Relaxed structures from a DFT study of PH3 adsorbed on α-cristobalite SiO2(101) with 4.9 Si-CH3 per nm²

They can include metastable forms and reference structures, such as a clean host or a free molecule. Learned potentials proposed many of the starting structures, and made any amorphous part.

A slab (C8H35O56PSi32), relaxed in r2SCAN+rVV10 with the first 40 atoms held:
132
Lattice="12.8567 0 0 -2.0524 12.6918 0 0 0 26" pbc="T T F"
H 7.08 2.814 5
H 3.353 5.987 5
H -0.375 9.16 5
H 8.755 12.333 5
H 1.73 0.184 5.474
H 10.859 3.357 5.474
H 7.132 6.53 5.474
H 3.405 9.703 5.474
O 5.86 1.102 6.332
O 2.133 4.275 6.332
O 11.262 7.448 6.332
O 7.535 10.621 6.332
Si 6.589 2.542 6.355
Si 2.862 5.715 6.355
Si -0.866 8.888 6.355
Si 8.264 12.061 6.355
Si 2.254 0.294 6.843
O 9.267 0.518 6.773
Si 11.383 3.467 6.843
O 5.539 3.691 6.773
Si 7.656 6.64 6.843
O 1.812 6.864 6.773
Si 3.929 9.813 6.843
O 10.941 10.037 6.773
O 0 2.816 6.898
O 9.129 5.989 6.898
O 5.402 9.162 6.898
O 1.675 12.335 6.898
Si 5.232 0.017 7.345
O 2.383 1.84 7.29
Si 1.505 3.19 7.345
O 11.512 5.013 7.29
Si 10.634 6.363 7.345
O 7.785 8.186 7.29
Si 6.907 9.536 7.345
O 4.058 11.358 7.29
O 7.806 2.577 7.414
O 4.078 5.75 7.414
O 0.351 8.923 7.414
O 9.48 12.096 7.414
Si 9.104 1.72 7.84
Si 5.375 4.893 7.841
Si 1.648 8.066 7.841
Si 10.778 11.239 7.841
O 10.408 2.673 7.866
O 6.681 5.845 7.865
O 2.953 9.018 7.865
O -0.774 12.191 7.865
O 5.276 0.631 8.842
O 1.55 3.807 8.841
O 10.674 6.978 8.842
O 6.949 10.152 8.842
O 8.894 1.124 9.322
O 5.163 4.292 9.32
O 1.437 7.465 9.321
O 10.566 10.638 9.32
Si 4.744 0.354 10.34
Si 1.02 3.528 10.339
Si 10.148 6.7 10.342
Si 6.421 9.872 10.34
O 0.271 2.099 10.354
O 9.403 5.269 10.365
O 5.672 8.444 10.36
O 1.942 11.618 10.361
O 11.01 0.59 10.824
Si 9.546 1.268 10.791
O 3.71 1.516 10.77
O 7.281 3.759 10.814
Si 5.817 4.439 10.788
O -0.017 4.686 10.772
O 3.555 6.931 10.815
Si 2.091 7.611 10.789
O 9.111 7.858 10.777
O -0.173 10.103 10.816
Si -1.637 10.783 10.788
O 5.382 11.03 10.773
O 9.693 2.816 11.244
O 5.971 5.989 11.226
O 2.243 9.161 11.226
O -1.483 12.335 11.224
Si 12.503 0.975 11.342
Si 5.043 7.319 11.344
Si 1.315 10.491 11.345
O 5.958 0.386 11.412
O 2.231 3.558 11.414
Si 8.766 4.149 11.35
O 11.365 6.734 11.411
O 7.635 9.906 11.411
O 8.575 0.509 11.833
O 4.85 3.687 11.837
O 1.125 6.857 11.838
O 10.252 10.032 11.837
Si 3.551 2.715 11.855
Si -0.177 5.888 11.855
Si 8.952 9.062 11.858
Si 5.221 12.231 11.854
C 12.431 1.558 13.09
C 8.667 4.735 13.096
C 4.958 7.894 13.095
C 1.231 11.063 13.097
H 11.628 2.29 13.194
H 7.87 5.475 13.185
H 4.123 8.586 13.213
H 0.409 11.772 13.212
H 0.501 2.033 13.416
H 9.592 5.197 13.443
H 5.865 8.407 13.416
H 2.147 11.558 13.424
C 3.39 2.084 13.578
C -0.35 5.258 13.577
C 8.782 8.442 13.583
C 5.051 11.611 13.58
H 2.594 1.346 13.68
H 11.697 4.534 13.675
H 7.969 7.724 13.692
H 4.27 10.857 13.675
H 12.219 0.723 13.763
H 8.43 3.903 13.764
H 4.788 7.047 13.765
H 1.042 10.218 13.763
H 4.326 1.611 13.881
H 0.576 4.768 13.884
H 9.708 7.949 13.888
H 5.992 11.162 13.907
H 9.265 1.357 14.146
H 3.189 2.903 14.271
H -0.541 6.08 14.27
H 8.603 9.271 14.272
H 4.816 12.431 14.262
P 9.599 1.224 15.518
H 10.199 2.509 15.584
H 8.337 1.707 15.954

A slab (C8H35O56PSi32), relaxed in r2SCAN+rVV10 with the first 40 atoms held:
132
Lattice="12.8567 0 0 -2.0524 12.6918 0 0 0 26" pbc="T T F"
H 7.08 2.814 5
H 3.353 5.987 5
H -0.375 9.16 5
H 8.755 12.333 5
H 1.73 0.184 5.474
H 10.859 3.357 5.474
H 7.132 6.53 5.474
H 3.405 9.703 5.474
O 5.86 1.102 6.332
O 2.133 4.275 6.332
O 11.262 7.448 6.332
O 7.535 10.621 6.332
Si 6.589 2.542 6.355
Si 2.862 5.715 6.355
Si -0.866 8.888 6.355
Si 8.264 12.061 6.355
Si 2.254 0.294 6.843
O 9.267 0.518 6.773
Si 11.383 3.467 6.843
O 5.539 3.691 6.773
Si 7.656 6.64 6.843
O 1.812 6.864 6.773
Si 3.929 9.813 6.843
O 10.941 10.037 6.773
O 0 2.816 6.898
O 9.129 5.989 6.898
O 5.402 9.162 6.898
O 1.675 12.335 6.898
Si 5.232 0.017 7.345
O 2.383 1.84 7.29
Si 1.505 3.19 7.345
O 11.512 5.013 7.29
Si 10.634 6.363 7.345
O 7.785 8.186 7.29
Si 6.907 9.536 7.345
O 4.058 11.358 7.29
O 7.806 2.577 7.414
O 4.078 5.75 7.414
O 0.351 8.923 7.414
O 9.48 12.096 7.414
Si 9.103 1.719 7.841
Si 5.376 4.893 7.84
Si 1.648 8.066 7.841
Si 10.777 11.239 7.841
O 10.408 2.672 7.865
O 6.681 5.846 7.865
O 2.954 9.018 7.865
O -0.774 12.191 7.865
O 5.275 0.633 8.842
O 1.548 3.805 8.842
O 10.679 6.98 8.841
O 6.947 10.15 8.843
O 8.891 1.119 9.32
O 5.168 4.296 9.322
O 1.437 7.466 9.321
O 10.566 10.639 9.321
Si 4.745 0.357 10.34
Si 1.014 3.53 10.339
Si 10.146 6.703 10.339
Si 6.419 9.877 10.343
O 0.263 2.102 10.361
O 9.393 5.276 10.352
O 5.669 8.448 10.369
O 1.942 11.621 10.362
O 11.006 0.585 10.819
Si 9.544 1.268 10.789
O 3.708 1.517 10.769
O 7.28 3.763 10.829
Si 5.817 4.443 10.791
O -0.019 4.693 10.768
O 3.551 6.932 10.82
Si 2.088 7.614 10.789
O 9.112 7.865 10.77
O -0.174 10.106 10.818
Si -1.638 10.787 10.789
O 5.386 11.039 10.774
O 9.7 2.82 11.22
O 5.966 5.992 11.238
O 2.243 9.165 11.225
O -1.484 12.338 11.225
Si 12.495 0.975 11.345
Si 8.774 4.15 11.342
Si 1.314 10.495 11.346
O 5.958 0.392 11.412
O 2.227 3.56 11.413
O 11.356 6.731 11.415
Si 5.038 7.324 11.351
O 7.635 9.909 11.412
O 8.575 0.521 11.839
O 4.843 3.689 11.835
O 1.118 6.865 11.837
O 10.252 10.035 11.839
Si 3.545 2.716 11.853
Si -0.179 5.89 11.855
Si 8.951 9.064 11.855
Si 5.223 12.24 11.858
C 12.413 1.547 13.097
C 8.71 4.731 13.092
C 4.947 7.898 13.102
C 1.231 11.068 13.098
H 11.588 2.252 13.214
H 7.895 5.449 13.206
H 4.13 8.614 13.209
H 0.394 11.759 13.216
H 0.47 2.046 13.422
H 9.631 5.221 13.409
H 5.863 8.387 13.436
H 2.137 11.583 13.418
C 3.373 2.089 13.576
C -0.339 5.257 13.576
C 8.78 8.432 13.577
C 5.053 11.616 13.581
H 2.592 1.334 13.666
H 11.722 4.52 13.679
H 7.971 7.709 13.676
H 4.246 10.891 13.684
H 12.229 0.701 13.764
H 8.52 3.891 13.765
H 4.745 7.057 13.769
H 1.063 10.221 13.767
H 4.314 1.641 13.904
H 0.598 4.782 13.878
H 9.708 7.942 13.882
H 5.981 11.13 13.889
H 5.544 4.517 14.197
H 3.134 2.907 14.261
H -0.537 6.075 14.271
H 8.592 9.254 14.271
H 4.864 12.442 14.271
P 5.921 4.183 15.523
H 6.502 5.454 15.771
H 4.665 4.567 16.062

A slab (C8H35O56PSi32), relaxed in r2SCAN+rVV10 with the first 40 atoms held:
132
Lattice="12.8567 0 0 -2.0524 12.6918 0 0 0 26" pbc="T T F"
H 7.08 2.814 5
H 3.353 5.987 5
H -0.375 9.16 5
H 8.755 12.333 5
H 1.73 0.184 5.474
H 10.859 3.357 5.474
H 7.132 6.53 5.474
H 3.405 9.703 5.474
O 5.86 1.102 6.332
O 2.133 4.275 6.332
O 11.262 7.448 6.332
O 7.535 10.621 6.332
Si 6.589 2.542 6.355
Si 2.862 5.715 6.355
Si -0.866 8.888 6.355
Si 8.264 12.061 6.355
Si 2.254 0.294 6.843
O 9.267 0.518 6.773
Si 11.383 3.467 6.843
O 5.539 3.691 6.773
Si 7.656 6.64 6.843
O 1.812 6.864 6.773
Si 3.929 9.813 6.843
O 10.941 10.037 6.773
O 0 2.816 6.898
O 9.129 5.989 6.898
O 5.402 9.162 6.898
O 1.675 12.335 6.898
Si 5.232 0.017 7.345
O 2.383 1.84 7.29
Si 1.505 3.19 7.345
O 11.512 5.013 7.29
Si 10.634 6.363 7.345
O 7.785 8.186 7.29
Si 6.907 9.536 7.345
O 4.058 11.358 7.29
O 7.806 2.577 7.414
O 4.078 5.75 7.414
O 0.351 8.923 7.414
O 9.48 12.096 7.414
Si 9.104 1.719 7.843
Si 5.375 4.893 7.841
Si 1.648 8.066 7.841
Si 10.777 11.239 7.84
O 10.408 2.674 7.865
O 6.68 5.846 7.865
O 2.954 9.018 7.865
O -0.774 12.191 7.865
O 5.27 0.632 8.841
O 1.55 3.815 8.838
O 10.674 6.975 8.843
O 6.954 10.147 8.843
O 8.906 1.121 9.327
O 5.163 4.294 9.32
O 1.435 7.472 9.324
O 10.559 10.641 9.32
Si 4.729 0.367 10.338
O 0.238 2.12 10.332
Si 1.002 3.543 10.33
Si 10.134 6.717 10.341
Si 6.411 9.887 10.34
O 9.37 5.297 10.379
O 5.653 8.464 10.372
O 1.922 11.633 10.367
O 5.379 11.061 10.743
Si 9.538 1.28 10.805
O 3.698 1.535 10.758
O 7.267 3.764 10.835
Si 5.805 4.449 10.792
O -0.026 4.711 10.757
O 3.542 6.944 10.833
Si 2.079 7.625 10.796
O 9.112 7.897 10.752
O -0.19 10.11 10.823
Si -1.649 10.801 10.787
O 11.001 0.599 10.873
O 9.688 2.834 11.229
O 5.962 6.002 11.22
O 2.23 9.178 11.231
O -1.483 12.356 11.205
Si 12.505 0.998 11.344
Si 1.297 10.505 11.35
O 5.942 0.403 11.411
O 2.206 3.562 11.414
Si 8.755 4.16 11.36
O 11.345 6.747 11.415
Si 5.033 7.33 11.353
O 7.615 9.92 11.424
O 8.556 0.53 11.844
O 4.825 3.708 11.837
O 1.105 6.877 11.842
O 10.231 10.07 11.843
Si 5.207 12.246 11.842
Si 3.532 2.727 11.851
Si -0.192 5.902 11.851
Si 8.943 9.081 11.853
C 12.518 1.594 13.093
C 8.678 4.717 13.117
C 4.96 7.889 13.109
C 1.2 11.08 13.101
H 7.84 5.405 13.249
H 4.159 8.621 13.23
H 0.354 11.762 13.212
H 11.575 2.089 13.336
H 0.466 2.308 13.276
H 9.585 5.229 13.437
H 5.889 8.352 13.444
H 2.096 11.609 13.427
C 5.019 11.57 13.544
C 3.368 2.087 13.569
H 11.714 4.497 13.647
C -0.369 5.26 13.568
C 8.791 8.421 13.564
H 4.145 10.924 13.631
H 2.557 1.366 13.67
H 7.997 7.681 13.656
H 12.649 0.759 13.784
H 8.517 3.862 13.776
H 4.744 7.043 13.765
H 1.038 10.233 13.771
H 5.896 10.972 13.801
H 4.297 1.596 13.867
H 0.575 4.816 13.895
H 9.73 7.941 13.852
H 8.318 11.924 13.858
H 3.184 2.907 14.267
H -0.613 6.07 14.258
H 8.597 9.228 14.273
H 4.929 12.373 14.28
P 8.195 12.404 15.188
H 9.495 11.964 15.554
H 7.585 11.21 15.656

A slab (C8H35O56PSi32), relaxed in r2SCAN+rVV10 with the first 40 atoms held:
132
Lattice="12.8567 0 0 -2.0524 12.6918 0 0 0 26" pbc="T T F"
H 7.08 2.814 5
H 3.353 5.987 5
H -0.375 9.16 5
H 8.755 12.333 5
H 1.73 0.184 5.474
H 10.859 3.357 5.474
H 7.132 6.53 5.474
H 3.405 9.703 5.474
O 5.86 1.102 6.332
O 2.133 4.275 6.332
O 11.262 7.448 6.332
O 7.535 10.621 6.332
Si 6.589 2.542 6.355
Si 2.862 5.715 6.355
Si -0.866 8.888 6.355
Si 8.264 12.061 6.355
Si 2.254 0.294 6.843
O 9.267 0.518 6.773
Si 11.383 3.467 6.843
O 5.539 3.691 6.773
Si 7.656 6.64 6.843
O 1.812 6.864 6.773
Si 3.929 9.813 6.843
O 10.941 10.037 6.773
O 0 2.816 6.898
O 9.129 5.989 6.898
O 5.402 9.162 6.898
O 1.675 12.335 6.898
Si 5.232 0.017 7.345
O 2.383 1.84 7.29
Si 1.505 3.19 7.345
O 11.512 5.013 7.29
Si 10.634 6.363 7.345
O 7.785 8.186 7.29
Si 6.907 9.536 7.345
O 4.058 11.358 7.29
O 7.806 2.577 7.414
O 4.078 5.75 7.414
O 0.351 8.923 7.414
O 9.48 12.096 7.414
Si 9.104 1.72 7.841
Si 5.376 4.893 7.841
Si 1.648 8.066 7.841
Si 10.777 11.239 7.84
O 10.408 2.673 7.865
O 6.68 5.846 7.865
O 2.954 9.018 7.865
O -0.774 12.191 7.865
O 5.275 0.633 8.841
O 1.551 3.808 8.841
O 10.671 6.977 8.843
O 6.951 10.151 8.841
O 8.898 1.123 9.324
O 5.165 4.292 9.32
O 1.437 7.468 9.322
O 10.563 10.638 9.319
Si 4.737 0.362 10.338
O 0.25 2.113 10.348
Si 1.011 3.536 10.336
Si 10.141 6.712 10.344
Si 6.419 9.883 10.34
O 9.385 5.286 10.374
O 5.664 8.458 10.368
O 1.932 11.628 10.362
O 11.003 0.592 10.845
Si 9.541 1.276 10.796
O 3.706 1.528 10.762
O 7.275 3.762 10.829
Si 5.813 4.446 10.79
O -0.019 4.703 10.763
O 3.551 6.938 10.822
Si 2.088 7.619 10.79
O 9.114 7.879 10.774
O -0.179 10.107 10.818
Si -1.64 10.792 10.786
O 5.384 11.05 10.758
O 9.694 2.826 11.234
O 5.969 5.998 11.22
O 2.241 9.171 11.224
O -1.48 12.347 11.209
Si 12.501 0.983 11.342
Si 5.04 7.326 11.348
Si 1.308 10.498 11.345
O 5.948 0.394 11.413
O 2.218 3.558 11.417
Si 8.763 4.155 11.356
O 11.358 6.742 11.413
O 7.629 9.919 11.415
O 8.562 0.528 11.84
O 4.837 3.701 11.837
O 1.118 6.87 11.84
O 10.246 10.053 11.841
Si 5.215 12.241 11.849
Si 3.543 2.722 11.853
Si -0.181 5.898 11.852
Si 8.949 9.078 11.861
C 12.462 1.559 13.095
C 8.681 4.723 13.11
C 4.959 7.887 13.104
C 1.223 11.07 13.097
H 11.604 2.216 13.249
H 7.849 5.42 13.232
H 4.13 8.586 13.228
H 0.395 11.773 13.211
H 0.503 2.112 13.374
H 9.591 5.231 13.432
H 5.871 8.389 13.43
H 2.134 11.573 13.423
C 3.387 2.082 13.572
C -0.349 5.259 13.571
C 8.781 8.454 13.584
H 4.229 10.861 13.639
C 5.033 11.593 13.563
H 2.581 1.357 13.679
H 11.711 4.521 13.665
H 7.988 7.713 13.685
H 12.363 0.706 13.77
H 8.508 3.874 13.775
H 4.781 7.036 13.764
H 1.04 10.225 13.764
H 4.319 1.593 13.864
H 0.586 4.787 13.879
H 9.717 7.988 13.898
H 5.959 11.104 13.876
H 3.208 2.901 14.273
H -0.556 6.076 14.266
H 8.572 9.278 14.27
H 4.823 12.403 14.264
H 9.419 1.042 14.37
P 9.918 0.306 15.473
H 10.62 1.416 16.012
H 8.764 0.546 16.265
